Relaxed surfaces of As4O6ArNe (Cm)

Miller indices refer to the conventional cell with roughly a = 6.8 Å, b = 19.2 Å, c = 4.5 Å, beta = 128.9°. A slab's termination, or an adsorbate's site, needn't be the most stable one. Unless it was free, the lattice is the bulk crystal's, which may come from another functional.

A (010) slab (4 Ar, 16 As, 4 Ne and 24 O atoms), relaxed in r2SCAN+rVV10 with the first 28 atoms held:
48
Lattice="4.276 5.3081 0 -4.7611 5.3081 0 0 0 33.048" pbc="T T F"
O -2.155 4.955 11.274
O 2.364 4.955 11.274
O 0.226 2.3 12.19
O -0.017 7.609 12.19
As -2.392 4.508 13.018
As 2.126 4.508 13.018
O -4.129 5.01 13.185
O 0.39 5.01 13.185
As 0.107 1.356 13.719
O -1.868 6.143 13.653
O 2.651 6.143 13.653
As -0.136 6.665 13.719
Ar -0.212 4.266 16.524
Ne -2.521 7.085 16.524
Ne 1.998 7.085 16.524
Ar -0.455 9.574 16.524
As 0.107 1.356 19.329
As -0.136 6.665 19.329
O -1.868 6.143 19.395
O 2.651 6.143 19.395
O -4.129 5.01 19.863
O 0.39 5.01 19.863
As -2.392 4.508 20.03
As 2.126 4.508 20.03
O 0.226 2.3 20.858
O -0.017 7.609 20.858
O -2.155 4.955 21.774
O 2.364 4.955 21.774
Ar -3.011 6.846 7.069
Ne 0.088 5.462 7.386
As -2.276 4.009 9.77
As 2.242 4.012 9.77
O 0.533 3.492 9.856
O 0.291 8.797 9.853
O -1.726 2.387 10.311
O -1.97 7.698 10.317
As -0.013 1.88 10.463
As -0.259 7.187 10.464
As -0.016 1.878 22.584
As -0.255 7.188 22.585
O -1.728 2.39 22.731
O -1.968 7.695 22.737
O 0.534 3.489 23.195
O 0.291 8.801 23.192
As -2.276 4.012 23.278
As 2.242 4.009 23.278
Ne -4.431 5.462 25.662
Ar 1.508 6.846 25.979

A (010) slab (2 Ar, 8 As, 2 Ne and 12 O atoms), relaxed in r2SCAN+rVV10 with the first 8 atoms held:
24
Lattice="4.5185 0 0 -0.2425 5.3081 0 0 0 30.2429" pbc="T T F"
O 2.364 4.955 11.274
O 0.226 2.3 12.19
As 2.126 4.508 13.018
O 0.39 5.01 13.185
O 2.893 0.835 13.653
As 0.107 1.356 13.719
Ne 2.24 1.777 16.524
Ar 4.307 4.266 16.524
Ar 2.231 1.648 7.013
Ne -0.093 4.389 6.969
As 2.241 4.011 9.771
O 0.533 3.489 9.854
O 2.79 2.391 10.321
As -0.017 1.879 10.463
As 0.063 1.339 19.24
O 2.874 0.816 19.319
O 0.371 5.025 19.785
As 2.082 4.511 19.918
O 0.18 2.277 20.747
O 2.334 4.913 21.648
As -0.049 1.857 22.477
O 2.757 2.359 22.64
O 0.499 3.469 23.081
As 2.207 3.988 23.162

A (010) slab (3 Ar, 12 As, 3 Ne and 18 O atoms), relaxed in r2SCAN+rVV10 with the first 12 atoms held:
36
Lattice="4.5185 0 0 -0.2425 5.3081 0 0 0 39.8269" pbc="T T F"
Ne 2.24 1.777 16.524
Ar 4.307 4.266 16.524
As 0.107 1.356 19.329
O 2.893 0.835 19.395
O 0.39 5.01 19.863
As 2.126 4.508 20.03
O 0.226 2.3 20.858
O 2.364 4.955 21.774
As -0.012 1.854 22.602
O 2.77 2.356 22.769
O 0.513 3.489 23.237
As 2.245 4.011 23.303
Ar 2.223 1.637 7.119
Ne -0.094 4.354 7.081
As 2.208 3.992 9.895
O 0.498 3.472 9.971
O 2.756 2.367 10.431
As -0.05 1.86 10.574
O 2.329 4.922 11.406
O 0.189 2.275 12.302
As 2.085 4.515 13.135
O 0.374 5.027 13.274
O 2.878 0.82 13.733
As 0.066 1.342 13.812
Ar 2.203 1.637 26.023
Ne -0.07 4.464 26.03
As 2.199 3.991 28.739
O 0.49 3.47 28.819
O 2.748 2.37 29.287
As -0.058 1.856 29.418
O 2.315 4.93 30.245
O 0.193 2.258 31.148
As 2.085 4.508 31.973
O 0.372 5.01 32.135
O 2.875 0.812 32.578
As 0.065 1.33 32.66
